Relaxed structures from a DFT study of interstitial H near the interface of orthorhombic HfO2(100) on amorphous SiO2

They can include metastable forms and reference structures, such as a clean host or a free molecule. Learned potentials proposed many of the starting structures, and made any amorphous part.

A periodic cell (HHf100O348Si74, charge +1), relaxed in HSE06:
523
Lattice="11.312 11.2991 0 -11.2096 11.2991 0 0 0 25.829" pbc="T T T"
O -1.605 7.966 0.003
O -0.106 10.237 0.033
O -1.557 19.28 0.024
O 2.877 5.984 0.15
O -4.504 12.393 0.136
O -0.022 21.512 0.067
O 4.934 7.635 0.222
O -6.318 7.678 0.228
O 6.768 12.378 0.152
O 2.933 17.332 0.155
O 0.361 6.777 0.327
O 7.235 8.845 0.265
O -4.016 8.861 0.262
O -8.757 10.966 0.33
O -1.935 13.217 0.298
O 9.334 13.2 0.278
O 0.403 18.072 0.322
O 2.438 10.912 0.376
O -6.321 15.461 0.406
O 4.927 15.455 0.425
Hf 2.453 13.14 0.947
Hf -2.165 4.109 0.957
Hf 1.114 4.998 1.015
Hf -2.125 15.427 0.957
Hf 1.15 16.264 0.959
Hf -7.701 9.293 1.09
Hf 3.539 9.291 1.084
Hf -8.873 13.12 1.063
Hf -0.009 8.589 1.182
Hf 0.042 19.857 1.218
Hf 4.62 5.873 1.302
Hf -4.445 10.7 1.255
Hf 6.797 10.682 1.259
Hf 4.673 17.184 1.282
Hf -3.06 7.379 1.392
Hf -0.783 11.919 1.435
Hf 10.449 11.903 1.438
Hf -5.32 14.114 1.356
Hf 5.934 14.095 1.356
Hf -3.017 18.684 1.405
O 8.754 10.713 1.745
O -6.997 12.912 1.743
O -0.37 3.677 1.846
O -2.505 10.723 1.751
O 4.275 12.907 1.785
O -4.701 6.193 1.869
O 1.85 8.42 1.895
O -0.337 15.013 1.851
O -4.654 17.495 1.883
O 1.917 19.759 1.897
O 0.935 1.085 2.443
O 5.303 10.047 2.396
O -5.944 10.059 2.382
O -3.542 14.633 2.422
O 7.729 14.619 2.42
O 2.067 14.697 2.433
O 2.015 3.36 2.463
O -1.37 7.908 2.547
O 0.996 12.396 2.451
O 3.159 5.548 2.626
O -2.4 5.59 2.569
O -7.106 7.884 2.641
O 4.148 7.86 2.644
O -2.352 16.895 2.576
O 3.266 16.868 2.65
O -1.331 19.205 2.567
O -0.267 10.197 2.666
O -4.758 12.331 2.711
O 6.51 12.309 2.723
O -0.225 21.494 2.684
O 0.706 6.095 2.924
O 0.775 17.446 2.937
O -3.776 8.641 2.976
O 7.475 8.653 2.983
O -8.248 10.715 2.991
O 3.013 10.68 3.013
O -5.929 15.33 3.012
O 5.35 15.299 3.031
O -1.496 1.619 3.11
O -1.44 12.933 3.109
Hf 0.234 2.841 3.639
Hf -4.227 5.096 3.638
Hf 2.416 7.299 3.614
Hf -6.609 11.812 3.598
Hf 4.637 11.808 3.596
Hf 0.316 14.141 3.612
Hf -4.171 16.404 3.647
Hf 2.476 18.594 3.614
Hf -2.02 9.662 3.707
Hf 9.235 9.657 3.723
Hf 3.424 4.062 4.022
Hf -1.006 6.288 4.017
Hf -5.616 8.555 3.956
Hf 5.632 8.559 3.961
Hf -9.997 10.817 3.988
Hf 1.259 10.838 3.976
Hf -3.286 13.112 4.017
Hf 7.961 13.108 4.023
Hf 3.477 15.356 4.009
Hf -0.941 17.579 4.02
O -7.71 13.272 4.45
O -0.964 4.229 4.518
O -5.451 6.503 4.473
O 5.803 6.504 4.479
O 1.245 8.749 4.493
O -3.193 11.061 4.516
O 8.075 11.063 4.533
O 3.541 13.266 4.458
O -0.901 15.528 4.521
O 1.311 20.052 4.505
O 0.517 1.273 5.006
O -1.73 8.079 5.042
O -6.211 10.32 4.998
O 5.049 10.32 5.013
O 0.563 12.586 5.016
O -3.938 14.859 5.046
O 2.745 5.803 5.1
O 7.326 14.861 5.051
O 2.795 17.104 5.104
O -1.676 19.374 5.053
O 1.669 3.534 5.213
O -2.821 5.81 5.195
O -7.327 8.051 5.236
O 3.922 8.053 5.235
O -0.584 10.341 5.242
O 1.727 14.837 5.21
O -2.772 17.107 5.199
O -5.051 12.596 5.299
O 6.214 12.597 5.309
O -0.529 21.632 5.255
O 0.181 6.515 5.707
O -4.337 8.797 5.67
O 6.924 8.795 5.672
O -8.79 11.048 5.702
O 2.459 11.048 5.707
O -2.082 13.325 5.748
O 9.19 13.328 5.745
O -6.551 15.552 5.713
O 4.707 15.551 5.715
O 0.231 17.815 5.721
Hf -2.2 4.075 6.288
Hf 4.555 6.326 6.268
Hf 0.072 8.601 6.254
Hf -4.434 10.855 6.264
Hf 6.823 10.853 6.271
Hf -8.913 13.09 6.265
Hf 2.346 13.093 6.265
Hf -2.14 15.372 6.284
Hf 4.606 17.62 6.266
Hf 0.124 19.894 6.266
Hf -3.18 7.401 6.585
Hf -7.621 9.637 6.603
Hf 3.634 9.642 6.603
Hf -0.889 11.93 6.601
Hf 10.366 11.925 6.605
Hf -3.127 18.699 6.589
Hf 1.354 5.114 6.65
Hf -5.375 14.168 6.652
Hf 5.88 14.168 6.656
Hf 1.41 16.411 6.651
O -4.864 6.207 7.103
O 1.911 8.524 7.123
O -4.812 17.506 7.104
O 1.965 19.828 7.13
O -0.367 3.965 7.158
O -2.622 10.789 7.155
O 8.637 10.79 7.165
O -7.098 13.038 7.174
O 4.162 13.036 7.18
O -0.313 15.26 7.162
O 0.827 1.133 7.569
O -1.399 7.929 7.621
O -5.867 10.205 7.627
O 5.391 10.203 7.636
O 0.881 12.433 7.579
O -1.347 19.229 7.63
O 3.14 5.643 7.67
O -3.602 14.727 7.699
O 7.656 14.725 7.701
O 3.194 16.943 7.674
O -2.52 5.666 7.813
O -6.998 7.944 7.836
O 4.262 7.944 7.833
O -0.266 10.175 7.795
O -2.465 16.964 7.814
O -0.216 21.472 7.804
O 1.982 3.377 7.905
O -4.712 12.456 7.938
O 6.546 12.454 7.946
O 2.034 14.678 7.91
O 0.764 6.241 8.331
O -3.762 8.53 8.318
O 7.499 8.531 8.321
O 0.818 17.54 8.334
O -1.522 1.739 8.41
O -8.191 10.781 8.354
O 3.067 10.778 8.358
O -1.469 13.039 8.409
O -5.972 15.24 8.409
O 5.287 15.24 8.414
Hf 0.182 2.87 8.924
Hf -4.343 5.195 8.893
Hf 2.497 7.4 8.857
Hf -2.07 9.699 8.857
Hf 9.191 9.698 8.864
Hf -6.486 11.936 8.931
Hf 4.772 11.936 8.937
Hf 0.235 14.169 8.927
Hf -4.288 16.493 8.891
Hf 2.55 18.697 8.862
Hf -10.038 10.775 9.134
Hf 1.219 10.781 9.133
Hf -1.093 6.393 9.165
Hf -1.038 17.691 9.169
Hf 3.414 4.017 9.33
Hf -5.58 8.667 9.276
Hf 5.68 8.668 9.276
Hf -3.309 13.212 9.329
Hf 7.95 13.213 9.333
Hf 3.464 15.316 9.337
O 1.208 8.73 9.638
O 1.26 20.026 9.644
O -5.586 6.574 9.671
O 5.678 6.574 9.67
O -0.989 4.328 9.806
O -0.932 15.627 9.812
O -3.022 11.213 9.934
O 8.244 11.216 9.945
O -7.69 13.249 9.966
O 3.568 13.249 9.971
O 0.636 1.216 10.077
O 0.679 12.516 10.088
O 2.723 5.811 10.23
O -1.7 8.135 10.209
O -6.115 10.432 10.22
O 5.14 10.43 10.227
O 2.772 17.111 10.236
O -1.647 19.433 10.214
O -0.595 10.338 10.33
O -0.542 21.637 10.335
O -2.882 5.949 10.371
O -3.935 14.997 10.383
O 7.323 14.998 10.384
O -2.829 17.246 10.371
O -7.391 8.167 10.509
O 3.87 8.164 10.503
O 1.598 3.528 10.59
O -5.05 12.748 10.588
O 6.209 12.747 10.592
O 1.651 14.826 10.602
O -4.288 8.919 10.939
O 6.973 8.919 10.94
O 0.001 6.54 10.992
O -6.575 15.587 11.029
O 4.685 15.59 11.034
O 0.054 17.837 10.999
O -2.154 2.199 11.13
O -9.005 10.81 11.095
O 2.255 10.812 11.094
O -2.1 13.496 11.127
Hf 4.444 6.379 11.413
Hf 0.123 8.632 11.413
Hf 4.492 17.68 11.419
Hf 0.174 19.931 11.418
Hf -2.256 4.258 11.47
Hf -9.045 12.844 11.483
Hf 2.214 12.845 11.491
Hf -2.201 15.555 11.471
Hf -4.553 10.923 11.639
Hf 6.704 10.923 11.643
Hf -1.26 11.707 11.652
Hf 9.991 11.704 11.653
Hf 1.232 5.253 11.825
Hf -3.058 7.533 11.819
Hf 1.28 16.55 11.837
Hf -3.007 18.83 11.818
O -4.902 6.342 12.134
Hf -5.318 14.337 12.079
Hf 5.938 14.337 12.085
O -4.849 17.633 12.133
O 1.816 8.205 12.267
Hf -7.926 9.468 12.292
Hf 3.338 9.466 12.28
O 1.865 19.508 12.279
O -0.444 3.979 12.479
O -0.395 15.274 12.495
O 0.283 1.477 12.578
O -2.824 11.045 12.556
O 8.432 11.044 12.564
O 0.335 12.776 12.59
O 3.01 5.785 12.801
O 3.057 17.09 12.808
O -1.393 8.157 12.857
O -0.298 10.283 12.901
O -7.746 12.292 12.925
O 3.513 12.296 12.931
O -1.342 19.455 12.86
O -0.254 21.584 12.905
O -2.503 5.784 12.957
O -6.094 10.353 13.044
O 5.164 10.352 13.045
O -2.45 17.083 12.953
O -6.658 7.718 13.138
O 4.604 7.713 13.132
O -5.131 12.557 13.092
O 6.126 12.556 13.095
O 1.897 3.268 13.221
O 1.944 14.568 13.244
O -3.754 15.086 13.191
O 7.502 15.089 13.191
Si 0.284 2.866 13.377
Si 0.332 14.162 13.397
Si -5.177 7.205 13.547
Si 6.083 7.199 13.545
O -3.988 8.243 13.521
O 7.271 8.238 13.52
O -6.675 14.701 13.553
O 4.583 14.705 13.558
O 0.805 5.828 13.744
Si -6.429 11.807 13.744
Si 4.829 11.805 13.749
O 0.855 17.128 13.756
Si -0.943 9.254 13.99
Si -0.9 20.554 13.993
Si -3.467 5.137 14.114
O 2.721 9.837 14.15
Si -3.41 16.434 14.112
O -8.542 9.841 14.163
Si 3.159 3.492 14.347
Si 2.281 6.101 14.29
Si 2.331 17.405 14.299
Si 3.213 14.796 14.362
O -4.802 5.986 14.587
O -4.746 17.28 14.588
O -0.258 2.683 14.835
O 0.325 8.697 14.802
O 0.369 20.006 14.811
O -0.22 13.966 14.851
O 2.887 4.863 15.143
O -2.067 9.597 15.101
O 9.178 9.591 15.098
O 2.552 7.413 15.162
Si 1.896 8.898 15.151
O 2.944 16.171 15.152
O 2.594 18.719 15.173
Si 1.94 20.205 15.163
O -6.458 11.969 15.371
O 4.804 11.964 15.375
O -8.374 13.626 15.429
O -2.523 16.274 15.447
O -2.589 4.971 15.454
O 2.902 13.637 15.453
O -10.825 11.597 15.947
O 0.424 11.587 15.968
Si -0.222 1.769 16.163
Si -0.198 13.052 16.181
Si -7.137 13.115 16.327
Si 4.145 13.115 16.339
O -1.781 7.344 16.408
O -1.722 18.646 16.418
O -6.207 14.449 16.501
O 5.095 14.436 16.505
Si -2.062 8.933 16.593
O -1.751 12.851 16.579
O 9.541 12.872 16.569
Si -2.026 20.233 16.593
Si -1.88 5.762 16.688
O 1.821 9.505 16.67
Si -1.828 17.062 16.69
O 1.856 20.815 16.684
O -0.481 5.014 17.012
O -0.438 16.309 17.042
Si 0.589 10.444 17.127
Si 0.618 21.759 17.117
O 0.567 2.638 17.273
O 0.58 13.917 17.3
O -3.769 14.375 17.259
O 7.528 14.359 17.294
O -3.486 9.147 17.392
O 7.762 9.138 17.395
O -0.818 9.643 17.373
O -0.791 20.966 17.367
Si -5.222 14.883 17.703
Si 6.07 14.871 17.717
O -7.566 12.683 17.838
O 3.722 12.684 17.849
Si -2.578 13.467 17.816
Si 8.734 13.462 17.828
Si -0.203 3.814 18.074
O -2.65 5.563 18.078
Si -0.186 15.097 18.1
O 6.126 16.445 18.115
O -5.164 16.453 18.116
O -2.628 16.862 18.062
O -10.392 11.305 18.471
O 0.933 11.259 18.485
O -1.544 3.095 18.666
O 8.137 12.231 18.666
O -3.232 12.265 18.66
O -1.547 14.393 18.663
Si -4.198 8.903 18.853
Si 7.065 8.904 18.866
Si -3.948 5.799 18.969
O 5.595 14.047 19.02
O -5.698 14.054 19.007
Si -3.915 17.1 18.962
O -5.811 9.061 19.15
O 5.457 9.073 19.169
O 0.681 4.334 19.294
O -3.98 7.369 19.251
O 7.271 7.367 19.262
Si 4.291 13.147 19.313
Si -7.006 13.164 19.297
O 0.688 15.591 19.338
O 1.229 6.923 19.655
O 1.31 18.16 19.657
O -3.477 9.927 19.877
O 7.819 9.911 19.882
Si 0.327 10.948 19.947
Si -2.799 11.385 19.934
Si 0.393 22.21 19.941
O -1.221 11.285 19.98
Si 8.493 11.369 19.975
O 0.602 20.633 20.015
O 0.519 9.376 20.132
O 10.07 11.256 20.146
O 4.75 11.844 20.122
O -6.569 11.866 20.132
Si 1.155 5.452 20.319
O -7.963 13.986 20.339
O -3.81 5.066 20.395
O -8.188 8.688 20.372
O 3.069 8.716 20.375
O 3.338 13.963 20.358
O -3.77 16.352 20.381
Si 1.191 16.704 20.357
Si 1.588 19.495 20.527
Si 1.535 8.233 20.562
Si -6.585 8.771 20.564
Si 4.674 8.789 20.581
O 2.646 5.15 20.839
O 2.66 16.382 20.907
O -10.12 11.702 21.097
O 1.01 11.801 21.117
O 7.985 12.179 21.248
O -6.139 15.634 21.196
O 5.116 15.671 21.183
O -6.066 7.439 21.322
O 5.177 7.438 21.324
O -3.242 12.17 21.252
Si 3.544 3.94 21.353
Si 3.611 15.2 21.402
O 0.206 5.492 21.636
O -6.232 9.915 21.666
O 5.036 9.916 21.691
Si -6.526 11.482 21.695
Si 4.716 11.486 21.702
Si -4.635 15.917 21.664
Si 6.619 15.923 21.668
O 0.221 16.809 21.653
O 1.097 7.902 22.089
O 1.103 19.231 22.054
O -3.994 14.559 22.235
O 7.255 14.564 22.238
O 3.287 11.749 22.341
Si -3.965 12.969 22.408
Si 7.26 12.971 22.41
O -7.907 11.765 22.469
Si -9.51 11.926 22.546
Si 1.72 11.988 22.537
O -5.464 12.36 22.543
O 5.769 12.375 22.543
O -4.771 5.773 22.812
Si 0.468 6.587 22.808
O -4.72 17.068 22.799
Si 0.496 17.919 22.805
Si -5.796 7.027 22.866
Si 5.458 7.021 22.864
O 3.295 3.712 22.955
O 3.425 14.964 23.001
O 1.43 13.457 23.149
O 1.386 2.094 23.172
O 4.086 6.678 23.628
O 1.215 10.902 23.642
O 4.139 18.012 23.633
O -0.888 6.729 23.664
O -5.084 8.226 23.72
O 6.165 8.213 23.727
O -10.024 10.861 23.656
O -0.855 18.068 23.669
O 1.624 6.17 23.841
O -3.12 12.717 23.766
O 8.124 12.714 23.76
O 1.667 17.535 23.834
Si 2.471 2.91 24.072
Si 2.565 14.154 24.114
H -7.312 12.391 24.424
Si 2.824 6.935 24.64
Si 2.872 18.271 24.639
O 3.358 13.04 24.948
O -7.76 13.115 24.873
O 2.648 8.456 25.149
O 2.709 19.797 25.146
Si -5.385 8.696 25.216
Si 5.862 8.67 25.227
Si -10.111 11.048 25.244
Si 1.138 11.078 25.227
Si -1.088 6.42 25.257
Si -3.298 13.235 25.258
Si 7.955 13.222 25.255
Si -1.058 17.738 25.256
O 1.948 3.494 25.514
O -0.578 4.783 25.535
O 1.936 14.884 25.482
O -0.567 16.093 25.514
O -6.053 10.128 25.584
O 5.192 10.092 25.619
O -3.79 14.729 25.62
O 7.478 14.719 25.626
O 0.611 1.225 25.75
O -2.63 5.872 25.804
O 0.637 12.541 25.761
O -2.602 17.194 25.806
